Relaxed structures from a DFT study of interstitial H inside the layer in free-standing monolayer 2H-MoS2

They can include metastable forms and reference structures, such as a clean host or a free molecule. Learned potentials proposed many of the starting structures, and made any amorphous part.

A slab (HMo36S72, charge -2, net moment 1 μB), relaxed in HSE06:
109
Lattice="18.902 0 0 -9.451 16.3696 0 0 0 19" pbc="T T F"
S -1.578 4.611 7.915
S -7.822 15.425 7.914
S 4.692 15.44 7.918
S -0.012 1.812 7.967
S 3.147 1.811 7.958
S 6.3 1.817 7.955
S 9.449 1.818 7.955
S 12.6 1.817 7.96
S 15.734 1.834 7.952
S 1.566 4.548 7.959
S 4.718 4.542 7.958
S 7.876 4.546 7.956
S 11.026 4.548 7.957
S 14.176 4.557 7.958
S -3.153 7.295 7.954
S 0.002 7.291 7.956
S 3.149 7.275 7.956
S 6.299 7.274 7.956
S 9.45 7.273 7.956
S 12.603 7.278 7.956
S -4.721 10.005 7.953
S -1.57 10.011 7.954
S 1.576 10.009 7.954
S 4.724 10.001 7.955
S 7.877 10.002 7.956
S 11.03 10.002 7.955
S -6.284 12.719 7.953
S -3.142 12.731 7.953
S 0.001 12.731 7.954
S 3.147 12.727 7.955
S 6.298 12.731 7.959
S 9.46 12.724 7.957
S 7.881 15.435 7.951
S -4.71 15.453 7.955
S -1.569 15.458 7.953
S 1.57 15.459 7.955
Mo 9.449 -0.001 9.5
H 17.2 0.829 9.498
Mo 1.577 2.728 9.499
Mo 4.723 2.721 9.499
Mo 7.875 2.727 9.5
Mo 11.022 2.728 9.501
Mo 14.165 2.742 9.501
Mo -1.585 2.867 9.5
Mo -3.145 5.481 9.501
Mo -0.013 5.476 9.5
Mo 3.143 5.457 9.5
Mo 6.298 5.454 9.5
Mo 9.451 5.456 9.5
Mo 12.599 5.461 9.501
Mo -4.726 8.194 9.5
Mo -1.575 8.198 9.5
Mo 1.577 8.195 9.5
Mo 4.724 8.183 9.5
Mo 7.876 8.184 9.5
Mo 11.026 8.184 9.5
Mo -6.292 10.907 9.5
Mo -3.146 10.915 9.5
Mo 0.004 10.916 9.5
Mo 3.149 10.911 9.5
Mo 6.299 10.909 9.5
Mo 9.455 10.908 9.5
Mo -7.852 13.632 9.499
Mo -4.713 13.634 9.499
Mo -1.57 13.642 9.5
Mo 1.573 13.64 9.5
Mo 4.712 13.646 9.5
Mo 7.883 13.622 9.5
Mo -9.336 16.291 9.499
Mo -6.289 16.349 9.499
Mo 6.217 16.32 9.5
Mo -3.14 16.365 9.499
Mo 3.149 16.355 9.501
S -0.012 1.811 11.032
S 3.147 1.811 11.041
S 6.299 1.817 11.044
S 9.448 1.818 11.045
S 12.6 1.817 11.042
S 15.735 1.834 11.049
S 1.567 4.547 11.041
S 4.718 4.542 11.041
S 7.875 4.546 11.044
S 11.026 4.548 11.044
S 14.176 4.557 11.043
S -3.153 7.295 11.047
S 0.002 7.291 11.045
S 3.15 7.274 11.044
S 6.299 7.274 11.043
S 9.45 7.274 11.044
S 12.603 7.278 11.045
S -4.721 10.005 11.047
S -1.571 10.011 11.047
S 1.576 10.009 11.047
S 4.724 10.001 11.045
S 7.877 10.002 11.043
S 11.029 10.003 11.045
S -6.284 12.72 11.046
S -3.142 12.732 11.046
S 0 12.731 11.047
S 3.147 12.727 11.045
S 6.298 12.731 11.041
S 9.46 12.725 11.042
S 7.882 15.436 11.048
S -4.711 15.453 11.044
S -1.569 15.458 11.046
S 1.569 15.459 11.046
S -1.578 4.61 11.086
S -7.822 15.425 11.084
S 4.692 15.44 11.082

A slab (HMo36S72, net moment 1 μB), relaxed in r2SCAN+rVV10:
109
Lattice="19.0338 0 0 -9.5169 16.4837 0 0 0 19" pbc="T T F"
S -0.001 1.821 7.419
S 3.169 1.827 7.4
S 6.343 1.828 7.392
S 9.519 1.828 7.392
S 12.693 1.827 7.4
S 15.864 1.821 7.419
S -1.586 4.574 7.394
S 1.585 4.575 7.39
S 4.757 4.573 7.384
S 7.931 4.573 7.381
S 11.106 4.573 7.384
S 14.278 4.575 7.39
S -3.17 7.325 7.384
S -0.001 7.325 7.384
S 3.168 7.323 7.378
S 6.342 7.32 7.372
S 9.52 7.32 7.372
S 12.694 7.323 7.378
S -4.755 10.075 7.382
S -1.586 10.076 7.385
S 1.584 10.075 7.382
S 4.749 10.067 7.371
S 7.931 10.067 7.366
S 11.113 10.067 7.371
S -6.345 12.828 7.392
S -3.172 12.825 7.391
S 0.001 12.825 7.391
S 3.173 12.828 7.392
S 6.322 12.808 7.356
S 9.54 12.809 7.356
S -7.944 15.58 7.421
S -4.764 15.571 7.4
S -1.586 15.569 7.395
S 1.593 15.571 7.4
S 4.773 15.58 7.421
S 7.931 15.58 7.452
Mo 4.76 2.748 8.948
Mo 7.931 2.747 8.944
Mo 11.103 2.748 8.948
Mo -3.172 5.498 8.945
Mo 0.001 5.498 8.945
Mo 3.173 5.496 8.94
Mo 6.345 5.493 8.934
Mo 9.517 5.493 8.934
Mo 12.689 5.496 8.939
Mo -4.758 8.242 8.937
Mo -1.586 8.243 8.939
Mo 1.586 8.242 8.937
Mo 4.757 8.239 8.929
Mo 7.931 8.237 8.924
Mo 11.105 8.239 8.929
Mo -6.344 10.987 8.937
Mo -3.172 10.989 8.942
Mo 0 10.989 8.942
Mo 3.172 10.987 8.937
Mo 6.338 10.98 8.921
Mo 9.524 10.98 8.92
Mo -1.586 13.736 8.949
Mo 7.931 13.681 8.878
Mo 0.002 0.014 9.005
Mo 3.172 0.002 8.964
Mo 6.345 0 8.951
Mo 9.517 0 8.951
Mo 12.69 0.002 8.964
Mo 15.86 0.014 9.006
Mo -1.586 2.756 8.965
Mo 1.592 2.755 8.957
Mo 14.271 2.755 8.957
Mo -4.758 13.736 8.95
Mo 1.586 13.736 8.95
Mo 4.762 13.736 8.953
Mo 11.101 13.736 8.953
S 3.18 1.839 10.514
S 6.348 1.835 10.503
S 9.515 1.835 10.503
S 12.682 1.839 10.514
S 0.014 1.865 10.526
S 15.849 1.866 10.526
S -1.586 4.595 10.509
S 1.592 4.593 10.503
S 4.762 4.585 10.496
S 7.931 4.583 10.493
S 11.1 4.585 10.496
S 14.271 4.593 10.503
S -3.173 7.332 10.496
S 0.002 7.332 10.496
S 3.175 7.33 10.491
S 6.347 7.328 10.485
S 9.515 7.328 10.485
S 12.687 7.33 10.491
S -4.76 10.072 10.494
S -1.586 10.073 10.497
S 1.588 10.072 10.494
S 4.762 10.068 10.486
S 7.931 10.069 10.473
S 11.101 10.068 10.486
S -6.346 12.812 10.501
S -3.171 12.817 10.503
S 0 12.817 10.503
S 3.174 12.812 10.501
S 6.358 12.809 10.48
S 9.504 12.809 10.48
S -7.914 15.555 10.528
S -4.752 15.565 10.51
S -1.586 15.567 10.506
S 1.581 15.565 10.51
S 4.743 15.555 10.527
S 7.931 15.684 10.682
H 17.449 0.203 11.644

A slab (HMo36S72, net moment 1 μB), relaxed in HSE06:
109
Lattice="18.902 0 0 -9.451 16.3696 0 0 0 19" pbc="T T F"
S -0.001 1.806 7.434
S 3.147 1.815 7.414
S 6.299 1.816 7.404
S 9.453 1.816 7.404
S 12.605 1.815 7.413
S 15.754 1.806 7.434
S -1.575 4.541 7.406
S 1.574 4.542 7.402
S 4.724 4.541 7.396
S 7.876 4.541 7.392
S 11.029 4.541 7.396
S 14.179 4.542 7.402
S -3.148 7.274 7.395
S -0.001 7.274 7.395
S 3.146 7.271 7.389
S 6.298 7.269 7.382
S 9.455 7.269 7.382
S 12.607 7.271 7.389
S -4.721 10.006 7.393
S -1.575 10.006 7.396
S 1.572 10.006 7.393
S 4.714 9.997 7.38
S 7.876 9.998 7.375
S 11.039 9.997 7.38
S -6.299 12.741 7.404
S -3.15 12.737 7.403
S 0 12.737 7.403
S 3.149 12.74 7.404
S 6.272 12.719 7.363
S 9.481 12.719 7.363
S -7.889 15.474 7.437
S -4.731 15.464 7.413
S -1.575 15.462 7.407
S 1.581 15.464 7.413
S 4.74 15.474 7.437
S 7.876 15.474 7.464
Mo 7.876 2.729 8.948
Mo -3.15 5.46 8.949
Mo 0 5.46 8.949
Mo 3.151 5.459 8.943
Mo 6.301 5.456 8.937
Mo 9.451 5.456 8.937
Mo 12.601 5.459 8.943
Mo -4.724 8.185 8.939
Mo -1.575 8.186 8.943
Mo 1.575 8.185 8.939
Mo 4.724 8.182 8.931
Mo 7.876 8.181 8.925
Mo 11.029 8.182 8.931
Mo -6.299 10.91 8.939
Mo -3.149 10.913 8.945
Mo 0 10.913 8.945
Mo 3.15 10.91 8.939
Mo 6.293 10.904 8.92
Mo 9.46 10.903 8.92
Mo 7.876 13.582 8.873
Mo 0.003 0.014 9.014
Mo 3.151 0.003 8.97
Mo 6.302 0.001 8.956
Mo 9.451 0.001 8.956
Mo 12.601 0.003 8.97
Mo 15.75 0.014 9.014
Mo -1.575 2.738 8.97
Mo 1.581 2.736 8.963
Mo 4.727 2.729 8.953
Mo 11.025 2.729 8.952
Mo 14.171 2.736 8.962
Mo -7.875 13.643 8.957
Mo -4.724 13.641 8.955
Mo -1.575 13.641 8.953
Mo 1.574 13.641 8.955
Mo 4.725 13.643 8.957
S 3.159 1.828 10.511
S 6.304 1.823 10.5
S 9.448 1.823 10.5
S 12.593 1.828 10.511
S 0.014 1.856 10.523
S 15.738 1.856 10.523
S -1.575 4.565 10.505
S 1.581 4.563 10.499
S 4.729 4.555 10.491
S 7.876 4.553 10.488
S 11.023 4.555 10.491
S 14.172 4.563 10.498
S -3.151 7.282 10.491
S 0.002 7.282 10.491
S 3.153 7.28 10.486
S 6.303 7.278 10.478
S 9.449 7.278 10.478
S 12.599 7.28 10.485
S -4.727 10.002 10.489
S -1.575 10.003 10.492
S 1.577 10.002 10.489
S 4.729 9.999 10.479
S 7.876 10.001 10.465
S 11.023 9.999 10.479
S -6.3 12.722 10.497
S -3.149 12.727 10.499
S -0.001 12.727 10.499
S 3.15 12.722 10.497
S 6.315 12.719 10.472
S 9.437 12.719 10.471
S -7.857 15.446 10.525
S 4.707 15.446 10.524
S -4.718 15.457 10.507
S -1.575 15.459 10.502
S 1.569 15.457 10.507
S 7.876 15.587 10.693
H 17.328 0.221 11.637

A slab (HMo36S72, charge +1), relaxed in HSE06:
109
Lattice="18.902 0 0 -9.451 16.3696 0 0 0 19" pbc="T T F"
S 0.032 1.835 7.938
S 12.591 1.82 7.95
S 15.721 1.835 7.937
S -1.575 4.552 7.946
S 7.876 15.422 7.937
S -7.87 15.455 7.947
S 4.72 15.455 7.946
S 3.161 1.82 7.952
S 6.304 1.818 7.952
S 9.447 1.818 7.951
S 4.73 4.547 7.953
S 7.876 4.546 7.952
S 11.022 4.548 7.951
S 1.584 4.552 7.951
S 14.169 4.553 7.95
S -3.151 7.273 7.953
S 0.001 7.273 7.953
S 3.153 7.275 7.951
S 6.302 7.273 7.952
S 9.45 7.273 7.952
S 12.599 7.276 7.951
S -4.726 10.001 7.953
S -1.575 10.001 7.953
S 1.576 10.001 7.953
S 4.725 9.998 7.951
S 7.876 9.997 7.952
S 11.027 9.998 7.951
S -6.301 12.729 7.953
S -3.151 12.73 7.953
S 0 12.73 7.953
S 3.151 12.729 7.952
S 6.299 12.719 7.95
S 9.454 12.719 7.951
S -4.725 15.459 7.954
S -1.575 15.459 7.953
S 1.574 15.459 7.952
Mo 3.149 0 9.501
Mo 6.301 0 9.501
Mo 9.451 0 9.5
Mo 12.603 0 9.499
H 17.327 0.908 9.501
Mo -1.575 2.748 9.5
Mo 1.592 2.736 9.501
Mo 4.732 2.728 9.502
Mo 7.876 2.728 9.501
Mo 11.02 2.728 9.5
Mo 14.159 2.736 9.499
Mo 0.001 5.452 9.501
Mo 3.155 5.459 9.501
Mo 6.303 5.456 9.501
Mo 9.449 5.456 9.501
Mo 12.597 5.459 9.5
Mo 15.751 5.452 9.5
Mo -1.575 8.181 9.501
Mo 1.577 8.182 9.501
Mo 4.727 8.182 9.501
Mo 7.876 8.181 9.501
Mo 11.025 8.182 9.501
Mo 14.175 8.182 9.501
Mo -3.15 10.91 9.501
Mo 0.001 10.91 9.501
Mo 3.152 10.91 9.5
Mo 6.299 10.905 9.5
Mo 9.453 10.905 9.501
Mo 12.6 10.91 9.501
Mo -4.726 13.64 9.501
Mo -1.575 13.64 9.501
Mo 1.576 13.64 9.5
Mo 4.728 13.639 9.5
Mo 7.876 13.62 9.5
Mo 11.024 13.639 9.501
Mo -9.432 16.357 9.501
Mo 6.282 16.357 9.499
S 9.448 1.818 11.05
S 12.591 1.82 11.049
S 11.023 4.547 11.049
S 14.169 4.552 11.049
S -3.151 7.273 11.048
S 0.001 7.273 11.048
S 9.45 7.273 11.05
S 12.599 7.275 11.05
S -4.726 10.001 11.049
S -1.575 10.001 11.049
S 1.576 10.001 11.049
S 4.725 9.999 11.05
S 7.876 9.997 11.049
S -6.301 12.729 11.049
S -3.15 12.73 11.049
S 0.001 12.73 11.049
S 3.151 12.729 11.048
S 6.298 12.72 11.049
S -4.725 15.459 11.049
S -1.575 15.459 11.049
S 1.575 15.459 11.048
S 0.031 1.835 11.063
S 3.161 1.82 11.051
S 6.304 1.818 11.051
S 15.72 1.835 11.062
S 4.73 4.548 11.05
S 7.876 4.546 11.05
S -1.575 4.551 11.054
S 1.583 4.552 11.05
S 3.153 7.276 11.05
S 6.302 7.273 11.05
S 11.027 9.998 11.05
S 9.453 12.719 11.05
S 7.875 15.422 11.063
S -7.871 15.455 11.055
S 4.72 15.455 11.053

A slab (HMo36S72, net moment 1 μB), relaxed in HSE06:
109
Lattice="18.902 0 0 -9.451 16.3696 0 0 0 19" pbc="T T F"
S -1.576 4.632 7.911
S -7.876 15.447 7.941
S 4.724 15.447 7.941
S 7.875 15.377 7.93
S -0.009 1.822 7.955
S 3.137 1.819 7.954
S 6.296 1.818 7.952
S 9.453 1.818 7.952
S 12.613 1.819 7.954
S 15.759 1.821 7.955
S 4.719 4.543 7.954
S 7.875 4.541 7.952
S 11.031 4.543 7.954
S 1.567 4.555 7.955
S 14.183 4.555 7.955
S -3.155 7.306 7.951
S 0.003 7.306 7.951
S 3.146 7.275 7.952
S 6.298 7.264 7.953
S 9.452 7.264 7.953
S 12.604 7.275 7.952
S -4.727 10.015 7.951
S -1.576 10.023 7.951
S 1.575 10.015 7.951
S 4.72 9.991 7.952
S 7.875 9.985 7.952
S 11.03 9.991 7.952
S -6.302 12.73 7.952
S -3.152 12.742 7.952
S 0 12.742 7.952
S 3.149 12.73 7.952
S 6.292 12.7 7.951
S 9.458 12.701 7.951
S -4.732 15.463 7.954
S -1.576 15.466 7.952
S 1.58 15.463 7.954
Mo 6.297 0.003 9.5
Mo 9.453 0.003 9.5
H 17.326 0.84 9.499
Mo 1.569 2.737 9.5
Mo 4.719 2.724 9.5
Mo 7.875 2.725 9.5
Mo 11.031 2.724 9.5
Mo 14.181 2.737 9.5
Mo -1.576 2.892 9.5
Mo 6.298 5.448 9.5
Mo 9.452 5.448 9.5
Mo -3.146 5.492 9.5
Mo -0.006 5.492 9.5
Mo 3.144 5.458 9.5
Mo 12.606 5.458 9.5
Mo -4.729 8.2 9.5
Mo -1.576 8.21 9.5
Mo 1.577 8.2 9.5
Mo 4.723 8.176 9.5
Mo 7.875 8.17 9.5
Mo 11.027 8.176 9.5
Mo -3.152 10.926 9.5
Mo 0 10.926 9.5
Mo 3.15 10.913 9.5
Mo 6.296 10.89 9.5
Mo 9.454 10.891 9.5
Mo 12.599 10.913 9.5
Mo -4.729 13.644 9.5
Mo -1.576 13.649 9.5
Mo 1.577 13.644 9.5
Mo 4.725 13.632 9.5
Mo 7.875 13.588 9.5
Mo 11.025 13.632 9.5
Mo 6.303 16.304 9.5
Mo 9.446 16.305 9.5
Mo -6.315 16.365 9.5
Mo 3.163 16.365 9.5
S -0.009 1.821 11.045
S 3.137 1.819 11.046
S 6.296 1.818 11.048
S 9.454 1.818 11.048
S 12.613 1.819 11.046
S 15.759 1.821 11.045
S 4.719 4.542 11.047
S 7.875 4.541 11.048
S 11.031 4.542 11.047
S 1.566 4.555 11.045
S 14.184 4.555 11.045
S -3.155 7.305 11.049
S 0.003 7.306 11.049
S 3.146 7.275 11.049
S 6.298 7.264 11.048
S 9.452 7.264 11.048
S 12.604 7.275 11.049
S -4.727 10.015 11.049
S -1.576 10.023 11.05
S 1.575 10.015 11.049
S 4.72 9.991 11.049
S 7.875 9.985 11.048
S 11.03 9.991 11.049
S -6.302 12.73 11.048
S -3.152 12.742 11.049
S 0 12.742 11.049
S 3.15 12.73 11.048
S 6.292 12.701 11.049
S 9.458 12.701 11.049
S -4.732 15.463 11.046
S -1.576 15.466 11.048
S 1.58 15.463 11.046
S -1.576 4.632 11.089
S -7.877 15.447 11.059
S 4.724 15.447 11.059
S 7.875 15.377 11.07

A slab (HMo36S72, net moment 1 μB), relaxed in HSE06:
109
Lattice="18.902 0 0 -9.451 16.3696 0 0 0 19" pbc="T T F"
S -1.575 4.633 7.911
S -7.875 15.448 7.941
S 4.725 15.447 7.941
S 7.876 15.378 7.93
S -0.007 1.822 7.955
S 3.139 1.82 7.954
S 6.298 1.819 7.952
S 9.455 1.819 7.952
S 12.614 1.82 7.954
S 15.76 1.822 7.955
S 4.72 4.543 7.954
S 7.876 4.542 7.952
S 11.032 4.543 7.954
S 1.568 4.556 7.955
S 14.185 4.556 7.956
S -3.153 7.307 7.951
S 0.004 7.307 7.951
S 3.147 7.276 7.952
S 6.299 7.265 7.953
S 9.453 7.265 7.953
S 12.605 7.276 7.952
S -4.726 10.016 7.951
S -1.575 10.024 7.951
S 1.576 10.016 7.951
S 4.721 9.992 7.952
S 7.876 9.986 7.952
S 11.031 9.992 7.952
S -6.3 12.731 7.952
S -3.151 12.743 7.952
S 0.001 12.743 7.952
S 3.151 12.731 7.952
S 6.293 12.701 7.951
S 9.459 12.701 7.951
S -4.73 15.464 7.954
S -1.575 15.467 7.953
S 1.581 15.464 7.954
Mo 6.299 0.003 9.5
Mo 9.454 0.003 9.5
H 17.327 0.84 9.499
Mo 1.571 2.738 9.5
Mo 4.721 2.724 9.5
Mo 7.876 2.726 9.5
Mo 11.032 2.724 9.5
Mo 14.182 2.737 9.5
Mo -1.574 2.893 9.5
Mo 6.299 5.449 9.5
Mo 9.453 5.449 9.5
Mo -3.145 5.493 9.5
Mo -0.005 5.493 9.5
Mo 3.145 5.459 9.5
Mo 12.607 5.459 9.5
Mo -4.728 8.201 9.5
Mo -1.575 8.211 9.5
Mo 1.579 8.201 9.5
Mo 4.724 8.177 9.5
Mo 7.876 8.171 9.5
Mo 11.029 8.177 9.5
Mo -6.301 10.914 9.5
Mo -3.151 10.927 9.5
Mo 0.001 10.927 9.5
Mo 3.152 10.914 9.5
Mo 6.297 10.891 9.5
Mo 9.456 10.891 9.5
Mo -4.728 13.645 9.5
Mo 1.578 13.645 9.5
Mo 4.726 13.633 9.5
Mo 7.876 13.589 9.5
Mo 11.026 13.633 9.5
Mo -1.575 13.65 9.5
Mo 6.304 16.305 9.5
Mo 9.448 16.305 9.5
Mo -6.313 16.366 9.5
Mo 3.164 16.366 9.5
S -0.007 1.822 11.045
S 3.139 1.82 11.046
S 6.298 1.819 11.048
S 9.455 1.819 11.048
S 12.614 1.82 11.046
S 15.76 1.822 11.045
S 4.72 4.543 11.047
S 7.876 4.542 11.048
S 11.032 4.543 11.047
S 1.568 4.556 11.045
S 14.185 4.556 11.045
S -3.153 7.306 11.049
S 0.004 7.306 11.049
S 3.147 7.276 11.049
S 6.299 7.265 11.048
S 9.453 7.265 11.048
S 12.605 7.276 11.049
S -4.726 10.016 11.05
S 1.576 10.016 11.05
S 4.721 9.992 11.049
S 7.876 9.986 11.048
S 11.031 9.992 11.049
S -6.3 12.731 11.049
S -3.151 12.743 11.049
S 0.001 12.743 11.049
S 3.151 12.731 11.049
S 6.293 12.702 11.049
S 9.459 12.702 11.049
S -4.731 15.464 11.046
S -1.575 15.467 11.048
S 1.581 15.464 11.047
S -1.575 4.633 11.089
S -1.575 10.023 11.05
S -7.875 15.448 11.059
S 4.725 15.448 11.059
S 7.876 15.378 11.07

A slab (HMo36S72, charge -1, net moment 2 μB), relaxed in HSE06:
109
Lattice="18.902 0 0 -9.451 16.3696 0 0 0 19" pbc="T T F"
S -1.577 4.613 7.915
S -4.719 10.006 7.95
S -1.571 10.011 7.95
S -3.141 12.73 7.95
S 0.001 12.731 7.95
S -7.823 15.425 7.916
S 4.691 15.437 7.921
S 7.88 15.431 7.949
S -0.01 1.813 7.965
S 3.148 1.811 7.956
S 6.301 1.815 7.952
S 9.449 1.816 7.952
S 12.599 1.816 7.956
S 15.736 1.832 7.952
S 1.569 4.547 7.956
S 4.721 4.542 7.954
S 7.874 4.544 7.952
S 11.027 4.545 7.954
S 14.177 4.557 7.956
S -3.151 7.295 7.951
S 0.003 7.293 7.952
S 3.149 7.274 7.952
S 6.299 7.271 7.952
S 9.451 7.272 7.953
S 12.603 7.278 7.952
S 1.576 10.007 7.95
S 4.724 9.999 7.952
S 7.877 10 7.954
S 11.031 9.999 7.952
S -6.284 12.719 7.951
S 3.145 12.725 7.952
S 6.298 12.725 7.956
S 9.461 12.722 7.955
S -4.709 15.452 7.952
S -1.571 15.456 7.95
S 1.569 15.456 7.952
H 17.213 0.821 9.499
Mo 1.579 2.729 9.499
Mo 4.725 2.721 9.499
Mo 7.875 2.726 9.499
Mo 11.022 2.725 9.5
Mo 14.163 2.74 9.5
Mo -1.584 2.866 9.5
Mo -3.146 5.484 9.5
Mo -0.008 5.48 9.5
Mo 3.146 5.457 9.499
Mo 6.299 5.453 9.499
Mo 9.45 5.454 9.499
Mo 12.601 5.462 9.5
Mo -4.725 8.195 9.499
Mo -1.573 8.2 9.5
Mo 1.578 8.194 9.499
Mo 4.725 8.181 9.499
Mo 7.875 8.18 9.499
Mo 11.027 8.182 9.499
Mo -6.291 10.906 9.499
Mo -3.145 10.915 9.499
Mo 0.002 10.916 9.499
Mo 3.148 10.909 9.5
Mo 6.297 10.906 9.5
Mo 9.458 10.905 9.499
Mo -7.851 13.629 9.5
Mo -4.711 13.633 9.499
Mo -1.57 13.639 9.499
Mo 1.571 13.637 9.5
Mo 4.713 13.637 9.5
Mo 7.881 13.617 9.5
Mo -9.342 16.293 9.5
Mo -6.285 16.349 9.499
Mo 6.22 16.319 9.5
Mo -3.141 16.364 9.499
Mo -0.003 16.366 9.5
Mo 3.144 16.357 9.5
S -0.01 1.813 11.035
S 3.148 1.811 11.043
S 6.301 1.815 11.046
S 9.449 1.816 11.047
S 12.598 1.816 11.044
S 15.736 1.833 11.048
S 1.569 4.547 11.043
S 4.721 4.542 11.044
S 7.874 4.544 11.046
S 11.026 4.546 11.045
S 14.177 4.557 11.044
S -3.152 7.296 11.048
S 0.004 7.293 11.047
S 3.149 7.274 11.046
S 6.299 7.271 11.046
S 9.451 7.272 11.046
S 12.602 7.278 11.047
S -4.719 10.006 11.049
S -1.571 10.011 11.049
S 1.576 10.007 11.049
S 4.724 9.999 11.047
S 7.877 10 11.045
S 11.031 9.999 11.047
S -6.284 12.719 11.048
S -3.141 12.73 11.049
S 0.001 12.731 11.049
S 3.144 12.725 11.047
S 6.298 12.725 11.044
S 9.461 12.722 11.044
S -4.709 15.452 11.047
S -1.571 15.456 11.049
S 1.568 15.456 11.047
S -1.577 4.613 11.085
S -7.823 15.425 11.083
S 4.691 15.437 11.08
S 7.88 15.43 11.051

A slab (HMo36S72, charge +1), relaxed in rev-vdW-DF2:
109
Lattice="19.0201 0 0 -9.5101 16.4719 0 0 0 19" pbc="T T F"
S 0.033 1.85 7.915
S 3.181 1.834 7.929
S 6.343 1.832 7.929
S 9.507 1.832 7.93
S 12.669 1.834 7.93
S 15.817 1.85 7.916
S -1.585 4.582 7.926
S 1.594 4.584 7.929
S 4.76 4.578 7.929
S 7.925 4.577 7.929
S 11.091 4.578 7.93
S 14.256 4.584 7.93
S -3.172 7.321 7.932
S 0.001 7.321 7.931
S 3.173 7.323 7.929
S 6.341 7.321 7.929
S 9.509 7.32 7.93
S 12.677 7.323 7.929
S -4.756 10.066 7.931
S -1.585 10.066 7.931
S 1.586 10.066 7.931
S 4.755 10.063 7.93
S 7.925 10.061 7.93
S 11.095 10.063 7.929
S -6.341 12.811 7.931
S -3.17 12.812 7.931
S 0.001 12.812 7.932
S 3.171 12.811 7.932
S 6.337 12.8 7.93
S 9.513 12.8 7.93
S 7.925 15.519 7.916
S -7.921 15.554 7.925
S -4.755 15.558 7.931
S -1.585 15.558 7.931
S 1.585 15.559 7.932
S 4.75 15.554 7.928
Mo 3.169 0.004 9.499
Mo 6.34 0.003 9.499
Mo 9.51 0.003 9.5
Mo 12.681 0.004 9.501
H 17.436 0.915 9.5
Mo 4.761 2.748 9.499
Mo 7.925 2.748 9.499
Mo 11.089 2.748 9.5
Mo -1.585 2.767 9.499
Mo 1.604 2.756 9.499
Mo 14.247 2.756 9.5
Mo 0.002 5.489 9.499
Mo 3.176 5.495 9.499
Mo 6.342 5.492 9.499
Mo 9.508 5.492 9.499
Mo 12.675 5.495 9.5
Mo 15.848 5.488 9.5
Mo -1.585 8.234 9.499
Mo 1.588 8.235 9.499
Mo 4.757 8.235 9.499
Mo 7.925 8.234 9.499
Mo 11.093 8.235 9.499
Mo 14.262 8.235 9.499
Mo -3.171 10.981 9.499
Mo 0.001 10.981 9.5
Mo 3.172 10.98 9.5
Mo 6.339 10.975 9.5
Mo 9.511 10.975 9.5
Mo 12.677 10.98 9.499
Mo -4.757 13.727 9.499
Mo -1.585 13.728 9.499
Mo 1.587 13.728 9.5
Mo 4.758 13.726 9.501
Mo 7.925 13.706 9.5
Mo 11.092 13.726 9.499
Mo -9.493 16.462 9.499
Mo 6.323 16.462 9.501
S 3.181 1.834 11.069
S 6.343 1.832 11.069
S 9.506 1.832 11.069
S 12.669 1.834 11.071
S 0.033 1.85 11.083
S 15.817 1.85 11.083
S -1.585 4.582 11.073
S 1.594 4.584 11.069
S 4.76 4.579 11.068
S 7.925 4.577 11.069
S 11.09 4.578 11.069
S 14.256 4.584 11.07
S -3.171 7.32 11.067
S 0.001 7.321 11.067
S 3.173 7.323 11.069
S 6.341 7.32 11.069
S 9.509 7.32 11.069
S 12.677 7.324 11.069
S -4.756 10.066 11.067
S -1.585 10.066 11.067
S 1.586 10.066 11.068
S 4.755 10.063 11.069
S 7.925 10.061 11.069
S 11.095 10.063 11.069
S -6.341 12.81 11.067
S -3.17 12.812 11.067
S 0.001 12.812 11.068
S 3.171 12.811 11.068
S 6.337 12.8 11.071
S 9.513 12.8 11.07
S 7.925 15.52 11.085
S -7.92 15.554 11.073
S -4.755 15.558 11.067
S -1.586 15.558 11.068
S 1.585 15.559 11.068
S 4.751 15.554 11.074
